Relaxed structures from a DFT study of H2 adsorbed on Ni/Si-terminated NiSi(111) precovered with 5.2 H per nm²

They can include metastable forms and reference structures, such as a clean host or a free molecule. Learned potentials proposed many of the starting structures, and made any amorphous part.

A slab (H8Ni42Si48), relaxed in rev-vdW-DF2 with the first 51 atoms held:
98
Lattice="12.2077 0 0 -3.6401 9.4845 0 0 0 25" pbc="T T F"
Si 10.925 0.632 6
Si 5.643 3.794 6
Si 0.36 6.955 6
Ni 10.224 2.833 6.214
Ni 4.942 5.995 6.214
Ni -0.341 9.156 6.214
Si 5.426 0.475 6.349
Si 0.144 3.637 6.349
Si 7.069 6.798 6.349
Si 1.746 1.488 6.425
Si 8.671 4.65 6.425
Si 3.389 7.811 6.425
Ni 3.874 2.291 6.56
Ni -1.409 5.453 6.56
Ni 5.516 8.614 6.56
Si 8.455 1.331 6.774
Si 3.172 4.492 6.774
Si -2.11 7.654 6.774
Ni 6.365 2.25 7.511
Ni 1.083 5.412 7.511
Ni 8.008 8.573 7.511
Ni -0.119 1.743 7.78
Ni 6.806 4.905 7.78
Ni 1.523 8.066 7.78
Si 9.998 2.662 8.517
Si 4.716 5.824 8.517
Si -0.567 8.985 8.517
Ni 2.372 1.702 8.731
Ni 9.297 4.863 8.731
Ni 4.015 8.025 8.731
Si 6.102 0.357 8.942
Si 4.499 2.505 8.866
Si 0.82 3.518 8.942
Si -0.783 5.667 8.866
Si 7.745 6.68 8.942
Si 6.142 8.828 8.866
Ni 8.229 1.16 9.077
Ni 2.947 4.321 9.077
Ni -2.336 7.483 9.077
Si 0.603 0.2 9.291
Si 7.528 3.361 9.291
Si 2.246 6.522 9.291
Ni 10.721 1.119 10.028
Ni 5.438 4.28 10.028
Ni 0.156 7.441 10.028
Ni 4.236 0.612 10.296
Ni -1.046 3.773 10.296
Ni 5.879 6.934 10.296
Si 2.147 1.531 11.033
Si 9.072 4.692 11.033
Si 3.789 7.854 11.033
Ni 8.367 6.915 11.195
Ni 6.704 0.569 11.266
Ni 1.413 3.741 11.273
Si 8.86 1.362 11.425
Si 5.16 2.394 11.405
Si 3.572 4.525 11.425
Si -0.132 5.556 11.415
Si -1.704 7.699 11.426
Ni 2.027 6.305 11.508
Si 6.808 8.714 11.477
Ni 0.382 0.007 11.555
Ni 7.314 3.214 11.625
Si 6.65 5.413 11.738
Si -0.328 2.214 11.778
Si 1.316 8.52 11.848
Ni 9.763 3.154 12.601
Ni 4.503 6.261 12.659
Ni -0.828 9.424 12.722
Ni 3.269 2.662 12.794
Ni -2.003 5.801 12.795
Ni 4.922 8.937 12.841
Si 6.518 0.285 13.624
Ni 5.722 2.475 13.598
Ni 0.513 5.657 13.584
Si 8.213 6.706 13.572
Si 1.232 3.416 13.666
Ni 7.397 8.889 13.704
Si 2.566 6.559 13.768
Si 0.904 0.328 13.868
Ni 6.545 4.972 13.896
Si 9.494 1.209 14.024
Ni -0.582 1.959 13.96
Si 7.841 3.021 13.994
Si 4.324 4.304 14.092
Si -1.03 7.422 14.085
Ni 1.123 8.296 14.132
Si 4.035 1.119 14.308
Si -1.166 4.221 14.277
Si 5.827 7.267 14.274
H 7.76 4.412 14.896
H 3.782 4.487 15.485
H -1.612 7.557 15.471
H -1.576 4.316 15.725
H 5.474 7.271 15.739
H 3.654 1.245 15.758
H 0.722 8.193 15.761
H 1.538 8.356 15.753

A slab (H8Ni42Si48), relaxed in rev-vdW-DF2 with the first 51 atoms held:
98
Lattice="12.2077 0 0 -3.6401 9.4845 0 0 0 25" pbc="T T F"
Si 10.925 0.632 6
Si 5.643 3.794 6
Si 0.36 6.955 6
Ni 10.224 2.833 6.214
Ni 4.942 5.995 6.214
Ni -0.341 9.156 6.214
Si 5.426 0.475 6.349
Si 0.144 3.637 6.349
Si 7.069 6.798 6.349
Si 1.746 1.488 6.425
Si 8.671 4.65 6.425
Si 3.389 7.811 6.425
Ni 3.874 2.291 6.56
Ni -1.409 5.453 6.56
Ni 5.516 8.614 6.56
Si 8.455 1.331 6.774
Si 3.172 4.492 6.774
Si -2.11 7.654 6.774
Ni 6.365 2.25 7.511
Ni 1.083 5.412 7.511
Ni 8.008 8.573 7.511
Ni -0.119 1.743 7.78
Ni 6.806 4.905 7.78
Ni 1.523 8.066 7.78
Si 9.998 2.662 8.517
Si 4.716 5.824 8.517
Si -0.567 8.985 8.517
Ni 2.372 1.702 8.731
Ni 9.297 4.863 8.731
Ni 4.015 8.025 8.731
Si 6.102 0.357 8.942
Si 4.499 2.505 8.866
Si 0.82 3.518 8.942
Si -0.783 5.667 8.866
Si 7.745 6.68 8.942
Si 6.142 8.828 8.866
Ni 8.229 1.16 9.077
Ni 2.947 4.321 9.077
Ni -2.336 7.483 9.077
Si 0.603 0.2 9.291
Si 7.528 3.361 9.291
Si 2.246 6.522 9.291
Ni 10.721 1.119 10.028
Ni 5.438 4.28 10.028
Ni 0.156 7.441 10.028
Ni 4.236 0.612 10.296
Ni -1.046 3.773 10.296
Ni 5.879 6.934 10.296
Si 2.147 1.531 11.033
Si 9.072 4.692 11.033
Si 3.789 7.854 11.033
Ni 6.702 0.566 11.238
Ni 1.42 3.749 11.245
Ni 8.355 6.908 11.239
Si 8.855 1.358 11.432
Si 5.166 2.389 11.444
Si 3.581 4.524 11.425
Si -0.128 5.559 11.422
Si -1.702 7.695 11.44
Si 6.806 8.716 11.446
Ni 0.393 0.006 11.545
Ni 7.316 3.168 11.546
Ni 2.033 6.306 11.511
Si -0.297 2.217 11.752
Si 6.632 5.385 11.751
Si 1.326 8.53 11.853
Ni 9.735 3.114 12.675
Ni 4.459 6.284 12.66
Ni -0.807 9.436 12.719
Ni 3.27 2.665 12.796
Ni -1.997 5.792 12.804
Ni 4.926 8.966 12.819
Si 6.549 0.342 13.612
Ni 5.793 2.557 13.635
Si 1.236 3.429 13.641
Ni 0.507 5.667 13.596
Si 8.17 6.597 13.634
Ni 7.436 8.849 13.634
Si 2.543 6.607 13.775
Si 0.92 0.294 13.87
Ni -0.545 1.938 13.913
Si 7.857 3.473 13.868
Ni 6.381 5.108 13.911
Si 9.547 1.12 14.125
Si 4.26 4.305 14.118
Si -1.019 7.432 14.091
Ni 1.128 8.342 14.132
Si 4.085 1.16 14.304
Si -1.152 4.195 14.29
Si 5.781 7.362 14.285
H 8.962 1.315 15.502
H 3.67 4.488 15.492
H -1.608 7.565 15.473
H -1.536 4.271 15.746
H 5.394 7.42 15.742
H 1.546 8.402 15.746
H 3.703 1.288 15.755
H 0.726 8.252 15.755

A slab (H8Ni42Si48), relaxed in rev-vdW-DF2 with the first 51 atoms held:
98
Lattice="12.2077 0 0 -3.6401 9.4845 0 0 0 25" pbc="T T F"
Si 10.925 0.632 6
Si 5.643 3.794 6
Si 0.36 6.955 6
Ni 10.224 2.833 6.214
Ni 4.942 5.995 6.214
Ni -0.341 9.156 6.214
Si 5.426 0.475 6.349
Si 0.144 3.637 6.349
Si 7.069 6.798 6.349
Si 1.746 1.488 6.425
Si 8.671 4.65 6.425
Si 3.389 7.811 6.425
Ni 3.874 2.291 6.56
Ni -1.409 5.453 6.56
Ni 5.516 8.614 6.56
Si 8.455 1.331 6.774
Si 3.172 4.492 6.774
Si -2.11 7.654 6.774
Ni 6.365 2.25 7.511
Ni 1.083 5.412 7.511
Ni 8.008 8.573 7.511
Ni -0.119 1.743 7.78
Ni 6.806 4.905 7.78
Ni 1.523 8.066 7.78
Si 9.998 2.662 8.517
Si 4.716 5.824 8.517
Si -0.567 8.985 8.517
Ni 2.372 1.702 8.731
Ni 9.297 4.863 8.731
Ni 4.015 8.025 8.731
Si 6.102 0.357 8.942
Si 4.499 2.505 8.866
Si 0.82 3.518 8.942
Si -0.783 5.667 8.866
Si 7.745 6.68 8.942
Si 6.142 8.828 8.866
Ni 8.229 1.16 9.077
Ni 2.947 4.321 9.077
Ni -2.336 7.483 9.077
Si 0.603 0.2 9.291
Si 7.528 3.361 9.291
Si 2.246 6.522 9.291
Ni 10.721 1.119 10.028
Ni 5.438 4.28 10.028
Ni 0.156 7.441 10.028
Ni 4.236 0.612 10.296
Ni -1.046 3.773 10.296
Ni 5.879 6.934 10.296
Si 2.147 1.531 11.033
Si 9.072 4.692 11.033
Si 3.789 7.854 11.033
Ni 6.708 0.579 11.239
Ni 1.426 3.741 11.241
Ni 8.351 6.903 11.241
Si 8.859 1.352 11.442
Si 5.167 2.391 11.448
Si 3.577 4.513 11.442
Si -0.116 5.553 11.448
Si -1.706 7.675 11.442
Si 6.808 8.714 11.449
Ni 0.394 0.001 11.543
Ni 7.319 3.163 11.543
Ni 2.037 6.324 11.543
Si -0.295 2.217 11.751
Si 6.629 5.379 11.752
Si 1.347 8.54 11.75
Ni 9.741 3.112 12.672
Ni 4.458 6.273 12.673
Ni -0.825 9.435 12.673
Ni 3.287 2.629 12.822
Ni -1.996 5.79 12.822
Ni 4.929 8.952 12.823
Si 6.527 0.262 13.634
Ni 5.802 2.516 13.635
Si 1.246 3.423 13.637
Ni 0.52 5.677 13.634
Si 8.171 6.584 13.637
Ni 7.444 8.838 13.635
Si 0.93 0.288 13.861
Ni -0.539 1.929 13.91
Si 7.856 3.449 13.861
Ni 6.386 5.089 13.91
Si 2.574 6.612 13.861
Ni 1.102 8.251 13.908
Si 9.556 1.111 14.119
Si 4.273 4.271 14.121
Si -1.01 7.433 14.121
Si 4.147 1.025 14.29
Si -1.136 4.188 14.29
Si 5.789 7.349 14.291
H 8.964 1.314 15.49
H 3.678 4.471 15.492
H -1.604 7.632 15.492
H 3.775 1.08 15.749
H -1.512 4.243 15.748
H 5.414 7.403 15.749
H 6.9 0.539 17.126
H 3.006 9.316 17.15

A slab (H8Ni42Si48), relaxed in rev-vdW-DF2 with the first 51 atoms held:
98
Lattice="12.2077 0 0 -3.6401 9.4845 0 0 0 25" pbc="T T F"
Si 10.925 0.632 6
Si 5.643 3.794 6
Si 0.36 6.955 6
Ni 10.224 2.833 6.214
Ni 4.942 5.995 6.214
Ni -0.341 9.156 6.214
Si 5.426 0.475 6.349
Si 0.144 3.637 6.349
Si 7.069 6.798 6.349
Si 1.746 1.488 6.425
Si 8.671 4.65 6.425
Si 3.389 7.811 6.425
Ni 3.874 2.291 6.56
Ni -1.409 5.453 6.56
Ni 5.516 8.614 6.56
Si 8.455 1.331 6.774
Si 3.172 4.492 6.774
Si -2.11 7.654 6.774
Ni 6.365 2.25 7.511
Ni 1.083 5.412 7.511
Ni 8.008 8.573 7.511
Ni -0.119 1.743 7.78
Ni 6.806 4.905 7.78
Ni 1.523 8.066 7.78
Si 9.998 2.662 8.517
Si 4.716 5.824 8.517
Si -0.567 8.985 8.517
Ni 2.372 1.702 8.731
Ni 9.297 4.863 8.731
Ni 4.015 8.025 8.731
Si 6.102 0.357 8.942
Si 4.499 2.505 8.866
Si 0.82 3.518 8.942
Si -0.783 5.667 8.866
Si 7.745 6.68 8.942
Si 6.142 8.828 8.866
Ni 8.229 1.16 9.077
Ni 2.947 4.321 9.077
Ni -2.336 7.483 9.077
Si 0.603 0.2 9.291
Si 7.528 3.361 9.291
Si 2.246 6.522 9.291
Ni 10.721 1.119 10.028
Ni 5.438 4.28 10.028
Ni 0.156 7.441 10.028
Ni 4.236 0.612 10.296
Ni -1.046 3.773 10.296
Ni 5.879 6.934 10.296
Si 2.147 1.531 11.033
Si 9.072 4.692 11.033
Si 3.789 7.854 11.033
Ni 1.435 3.747 11.199
Ni 6.699 0.573 11.267
Ni 8.354 6.907 11.264
Si 8.848 1.355 11.44
Si 5.16 2.389 11.445
Si 3.575 4.518 11.429
Si -1.7 7.68 11.43
Si 6.801 8.719 11.41
Ni 7.312 3.165 11.543
Si -0.117 5.55 11.482
Ni 0.391 0.045 11.623
Ni 2.024 6.324 11.553
Si -0.282 2.244 11.738
Si 6.623 5.377 11.746
Si 1.313 8.537 11.777
Ni -0.8 9.475 12.599
Ni 9.783 3.086 12.675
Ni 4.439 6.264 12.674
Ni 3.278 2.642 12.814
Ni -2.002 5.765 12.848
Ni 4.923 8.95 12.817
Ni 5.801 2.503 13.629
Si 1.288 3.54 13.578
Si 8.139 6.532 13.645
Ni 7.371 8.758 13.598
Si 6.52 0.249 13.663
Ni 0.479 5.722 13.706
Ni -0.378 1.794 13.895
Si 7.873 3.395 13.857
Ni 6.384 5.042 13.9
Si 2.559 6.651 13.857
Si -1.065 7.523 14.023
Ni 1.063 8.273 13.957
Si -2.727 9.321 13.989
Si 9.615 1.106 14.094
Si 4.264 4.265 14.121
Si 4.124 1.05 14.278
Si -1.093 4.097 14.28
Si 5.743 7.304 14.294
H 0.845 1.242 14.88
H 9.081 1.305 15.489
H 3.657 4.476 15.484
H 3.721 1.125 15.729
H -1.429 4.095 15.747
H 5.361 7.366 15.749
H 8.943 6.195 16.954
H 9.09 6.929 17.029

A slab (H8Ni42Si48), relaxed in rev-vdW-DF2 with the first 51 atoms held:
98
Lattice="12.2077 0 0 -3.6401 9.4845 0 0 0 25" pbc="T T F"
Si 10.925 0.632 6
Si 5.643 3.794 6
Si 0.36 6.955 6
Ni 10.224 2.833 6.214
Ni 4.942 5.995 6.214
Ni -0.341 9.156 6.214
Si 5.426 0.475 6.349
Si 0.144 3.636 6.349
Si 7.069 6.798 6.349
Si 1.746 1.488 6.425
Si 8.671 4.65 6.425
Si 3.389 7.811 6.425
Ni 3.874 2.291 6.56
Ni -1.409 5.453 6.56
Ni 5.516 8.614 6.56
Si 8.455 1.331 6.774
Si 3.172 4.492 6.774
Si -2.11 7.654 6.774
Ni 6.365 2.25 7.511
Ni 1.083 5.412 7.511
Ni 8.008 8.573 7.511
Ni -0.119 1.743 7.78
Ni 6.806 4.904 7.78
Ni 1.523 8.066 7.78
Si 9.998 2.662 8.517
Si 4.716 5.824 8.517
Si -0.567 8.985 8.517
Ni 2.372 1.702 8.731
Ni 9.297 4.863 8.731
Ni 4.015 8.025 8.731
Si 6.102 0.357 8.942
Si 4.499 2.505 8.866
Si 0.82 3.518 8.942
Si -0.783 5.666 8.866
Si 7.745 6.68 8.942
Si 6.142 8.828 8.866
Ni 8.229 1.16 9.077
Ni 2.947 4.321 9.077
Ni -2.336 7.483 9.077
Si 0.603 0.2 9.291
Si 7.528 3.361 9.291
Si 2.246 6.522 9.291
Ni 10.721 1.118 10.028
Ni 5.438 4.28 10.028
Ni 0.156 7.442 10.028
Ni 4.236 0.612 10.296
Ni -1.046 3.773 10.296
Ni 5.879 6.934 10.296
Si 2.147 1.531 11.033
Si 9.072 4.692 11.033
Si 3.789 7.854 11.033
Ni 6.708 0.58 11.241
Ni 1.425 3.742 11.241
Ni 8.351 6.902 11.239
Si 8.86 1.352 11.442
Si 5.166 2.391 11.448
Si 3.576 4.513 11.442
Si -0.117 5.553 11.449
Si -1.706 7.675 11.442
Si 6.809 8.714 11.448
Ni 0.394 0.001 11.543
Ni 7.32 3.162 11.543
Ni 2.037 6.324 11.543
Si -0.296 2.218 11.752
Si 6.629 5.379 11.75
Si 1.347 8.541 11.751
Ni 9.741 3.112 12.673
Ni 4.458 6.274 12.673
Ni -0.824 9.435 12.672
Ni 3.287 2.629 12.822
Ni -1.996 5.791 12.823
Ni 4.929 8.952 12.822
Si 6.528 0.262 13.637
Ni 5.802 2.516 13.635
Si 1.245 3.423 13.637
Ni 0.519 5.677 13.635
Si 8.17 6.585 13.634
Ni 7.444 8.839 13.635
Si 0.93 0.286 13.862
Ni -0.539 1.928 13.91
Si 7.856 3.451 13.861
Ni 6.385 5.09 13.908
Si 2.573 6.611 13.861
Ni 1.104 8.252 13.91
Si 9.555 1.11 14.121
Si 4.272 4.271 14.121
Si -1.01 7.434 14.119
Si 4.146 1.026 14.29
Si -1.136 4.187 14.291
Si 5.789 7.348 14.29
H 8.96 1.31 15.491
H 3.679 4.471 15.492
H -1.6 7.637 15.491
H 3.771 1.082 15.749
H -1.51 4.241 15.749
H 5.417 7.403 15.749
H 8.703 6.749 17.103
H 8.184 6.209 17.165

A slab (H8Ni42Si48), relaxed in rev-vdW-DF2 with the first 51 atoms held:
98
Lattice="12.2077 0 0 -3.6401 9.4845 0 0 0 25" pbc="T T F"
Si 10.925 0.632 6
Si 5.643 3.794 6
Si 0.36 6.955 6
Ni 10.224 2.833 6.214
Ni 4.942 5.995 6.214
Ni -0.341 9.156 6.214
Si 5.426 0.475 6.349
Si 0.144 3.637 6.349
Si 7.069 6.798 6.349
Si 1.746 1.488 6.425
Si 8.671 4.65 6.425
Si 3.389 7.811 6.425
Ni 3.874 2.291 6.56
Ni -1.409 5.453 6.56
Ni 5.516 8.614 6.56
Si 8.455 1.331 6.774
Si 3.172 4.492 6.774
Si -2.11 7.654 6.774
Ni 6.365 2.25 7.511
Ni 1.083 5.412 7.511
Ni 8.008 8.573 7.511
Ni -0.119 1.743 7.78
Ni 6.806 4.905 7.78
Ni 1.523 8.066 7.78
Si 9.998 2.662 8.517
Si 4.716 5.824 8.517
Si -0.567 8.985 8.517
Ni 2.372 1.702 8.731
Ni 9.297 4.863 8.731
Ni 4.015 8.025 8.731
Si 6.102 0.357 8.942
Si 4.499 2.505 8.866
Si 0.82 3.518 8.942
Si -0.783 5.667 8.866
Si 7.745 6.68 8.942
Si 6.142 8.828 8.866
Ni 8.229 1.16 9.077
Ni 2.947 4.321 9.077
Ni -2.336 7.483 9.077
Si 0.603 0.2 9.291
Si 7.528 3.361 9.291
Si 2.246 6.522 9.291
Ni 10.721 1.119 10.028
Ni 5.438 4.28 10.028
Ni 0.156 7.441 10.028
Ni 4.236 0.612 10.296
Ni -1.046 3.773 10.296
Ni 5.879 6.934 10.296
Si 2.147 1.531 11.033
Si 9.072 4.692 11.033
Si 3.789 7.854 11.033
Ni 1.428 3.738 11.217
Ni 8.366 6.91 11.221
Ni 6.704 0.575 11.285
Si 8.856 1.356 11.43
Si 5.157 2.392 11.411
Si 3.565 4.527 11.424
Si -1.701 7.685 11.423
Si 6.803 8.714 11.446
Si -0.125 5.547 11.476
Ni 2.014 6.325 11.55
Ni 0.377 0.042 11.623
Ni 7.316 3.205 11.625
Si 6.633 5.401 11.74
Si -0.308 2.239 11.761
Si 1.313 8.537 11.77
Ni 9.801 3.136 12.591
Ni -0.808 9.475 12.585
Ni 4.476 6.252 12.671
Ni 3.273 2.648 12.809
Ni -2.014 5.788 12.838
Ni 4.915 8.929 12.833
Ni 5.739 2.44 13.594
Si 1.273 3.542 13.593
Si 8.167 6.641 13.591
Si 6.489 0.211 13.667
Ni 0.473 5.723 13.693
Ni 7.335 8.816 13.667
Si 2.57 6.605 13.844
Ni -0.457 1.828 13.943
Ni 6.533 4.927 13.895
Ni 1.057 8.241 13.948
Si 9.539 1.186 14.021
Si 7.868 2.983 13.985
Si -1.085 7.535 14.041
Si -2.728 9.374 13.964
Si 4.322 4.271 14.092
Si 4.079 1.021 14.276
Si -1.129 4.137 14.265
Si 5.787 7.229 14.285
H 0.865 1.35 14.804
H 7.77 4.358 14.898
H 3.761 4.474 15.475
H 3.659 1.108 15.721
H -1.494 4.156 15.726
H 5.417 7.245 15.743
H 1.68 7.512 17.119
H 1.565 8.07 17.609

A slab (H8Ni42Si48), relaxed in rev-vdW-DF2 with the first 51 atoms held:
98
Lattice="12.2077 0 0 -3.6401 9.4845 0 0 0 25" pbc="T T F"
Si 10.925 0.632 6
Si 5.643 3.794 6
Si 0.36 6.955 6
Ni 10.224 2.833 6.214
Ni 4.942 5.995 6.214
Ni -0.341 9.156 6.214
Si 5.426 0.475 6.349
Si 0.144 3.637 6.349
Si 7.069 6.798 6.349
Si 1.746 1.488 6.425
Si 8.671 4.65 6.425
Si 3.389 7.811 6.425
Ni 3.874 2.291 6.56
Ni -1.409 5.453 6.56
Ni 5.516 8.614 6.56
Si 8.455 1.331 6.774
Si 3.172 4.492 6.774
Si -2.11 7.654 6.774
Ni 6.365 2.25 7.511
Ni 1.083 5.412 7.511
Ni 8.008 8.573 7.511
Ni -0.119 1.743 7.78
Ni 6.806 4.905 7.78
Ni 1.523 8.066 7.78
Si 9.998 2.662 8.517
Si 4.716 5.824 8.517
Si -0.567 8.985 8.517
Ni 2.372 1.702 8.731
Ni 9.297 4.863 8.731
Ni 4.015 8.025 8.731
Si 6.102 0.357 8.942
Si 4.499 2.505 8.866
Si 0.82 3.518 8.942
Si -0.783 5.667 8.866
Si 7.745 6.68 8.942
Si 6.142 8.828 8.866
Ni 8.229 1.16 9.077
Ni 2.947 4.321 9.077
Ni -2.336 7.483 9.077
Si 0.603 0.2 9.291
Si 7.528 3.361 9.291
Si 2.246 6.522 9.291
Ni 10.721 1.119 10.028
Ni 5.438 4.28 10.028
Ni 0.156 7.441 10.028
Ni 4.236 0.612 10.296
Ni -1.046 3.773 10.296
Ni 5.879 6.934 10.296
Si 2.147 1.531 11.033
Si 9.072 4.692 11.033
Si 3.789 7.854 11.033
Ni 6.706 0.581 11.245
Ni 1.424 3.744 11.246
Ni 8.349 6.904 11.244
Si 8.859 1.35 11.442
Si 5.162 2.395 11.446
Si 3.577 4.513 11.442
Si -0.121 5.556 11.446
Si -1.706 7.674 11.444
Si 6.804 8.718 11.446
Ni 0.394 -0.001 11.545
Ni 7.32 3.161 11.544
Ni 2.037 6.323 11.544
Si -0.294 2.217 11.752
Si 6.631 5.378 11.752
Si 1.346 8.54 11.754
Ni 9.74 3.109 12.677
Ni 4.458 6.272 12.677
Ni -0.826 9.433 12.68
Ni 3.284 2.631 12.821
Ni -1.999 5.788 12.819
Ni 4.927 8.953 12.823
Si 6.523 0.264 13.643
Ni 5.8 2.522 13.635
Si 1.242 3.425 13.643
Ni 0.517 5.681 13.635
Si 8.168 6.587 13.641
Ni 7.443 8.844 13.636
Si 0.929 0.295 13.864
Ni -0.545 1.932 13.909
Si 7.854 3.456 13.862
Ni 6.38 5.095 13.909
Si 2.57 6.618 13.861
Ni 1.094 8.257 13.911
Si 9.548 1.114 14.13
Si 4.266 4.276 14.13
Si -1.021 7.434 14.124
Si 4.146 1.036 14.295
Si -1.136 4.193 14.295
Si 5.79 7.355 14.297
H 8.961 1.294 15.508
H 3.679 4.452 15.508
H -1.614 7.613 15.498
H 3.771 1.09 15.754
H -1.519 4.247 15.753
H 5.411 7.41 15.755
H 1.187 8.041 17.16
H 0.545 8.014 17.551

A slab (H6Ni42Si48), relaxed in rev-vdW-DF2 with the first 51 atoms held:
96
Lattice="12.2077 0 0 -3.6401 9.4845 0 0 0 25" pbc="T T F"
Si 10.925 0.632 6
Si 5.643 3.794 6
Si 0.36 6.955 6
Ni 10.224 2.833 6.214
Ni 4.942 5.995 6.214
Ni -0.341 9.156 6.214
Si 5.426 0.475 6.349
Si 0.144 3.637 6.349
Si 7.069 6.798 6.349
Si 1.746 1.488 6.425
Si 8.671 4.65 6.425
Si 3.389 7.811 6.425
Ni 3.874 2.291 6.56
Ni -1.409 5.453 6.56
Ni 5.516 8.614 6.56
Si 8.455 1.331 6.774
Si 3.172 4.492 6.774
Si -2.11 7.654 6.774
Ni 6.365 2.25 7.511
Ni 1.083 5.412 7.511
Ni 8.008 8.573 7.511
Ni -0.119 1.743 7.78
Ni 6.806 4.905 7.78
Ni 1.523 8.066 7.78
Si 9.998 2.662 8.517
Si 4.716 5.824 8.517
Si -0.567 8.985 8.517
Ni 2.372 1.702 8.731
Ni 9.297 4.863 8.731
Ni 4.015 8.025 8.731
Si 6.102 0.357 8.942
Si 4.499 2.505 8.866
Si 0.82 3.518 8.942
Si -0.783 5.667 8.866
Si 7.745 6.68 8.942
Si 6.142 8.828 8.866
Ni 8.229 1.16 9.077
Ni 2.947 4.321 9.077
Ni -2.336 7.483 9.077
Si 0.603 0.2 9.291
Si 7.528 3.361 9.291
Si 2.246 6.522 9.291
Ni 10.721 1.119 10.028
Ni 5.438 4.28 10.028
Ni 0.156 7.441 10.028
Ni 4.236 0.612 10.296
Ni -1.046 3.773 10.296
Ni 5.879 6.934 10.296
Si 2.147 1.531 11.033
Si 9.072 4.692 11.033
Si 3.789 7.854 11.033
Ni 6.708 0.579 11.242
Ni 1.426 3.741 11.241
Ni 8.351 6.902 11.241
Si 8.859 1.35 11.441
Si 5.167 2.39 11.447
Si 3.578 4.511 11.442
Si -0.115 5.552 11.447
Si -1.706 7.672 11.442
Si 6.81 8.714 11.447
Ni 0.396 0 11.541
Ni 7.32 3.162 11.543
Ni 2.038 6.324 11.543
Si 1.346 8.539 11.75
Si -0.295 2.216 11.751
Si 6.629 5.379 11.751
Ni 9.742 3.109 12.672
Ni 4.46 6.271 12.674
Ni -0.823 9.431 12.673
Ni 3.289 2.625 12.821
Ni -1.993 5.787 12.821
Ni 4.932 8.949 12.822
Si 6.531 0.257 13.636
Ni 5.803 2.511 13.632
Si 1.249 3.418 13.637
Ni 0.523 5.673 13.633
Si 8.174 6.581 13.637
Ni 7.446 8.835 13.632
Si 0.931 0.284 13.86
Ni -0.538 1.925 13.909
Si 7.857 3.442 13.862
Ni 6.389 5.085 13.908
Si 2.575 6.606 13.863
Ni 1.107 8.246 13.906
Si 9.554 1.108 14.121
Si 4.274 4.268 14.119
Si -1.006 7.428 14.12
Si 4.148 1.019 14.29
Si -1.133 4.183 14.288
Si 5.793 7.344 14.29
H 8.97 1.301 15.497
H 3.683 4.468 15.491
H -1.598 7.625 15.492
H 3.774 1.072 15.748
H -1.504 4.238 15.747
H 5.424 7.398 15.749
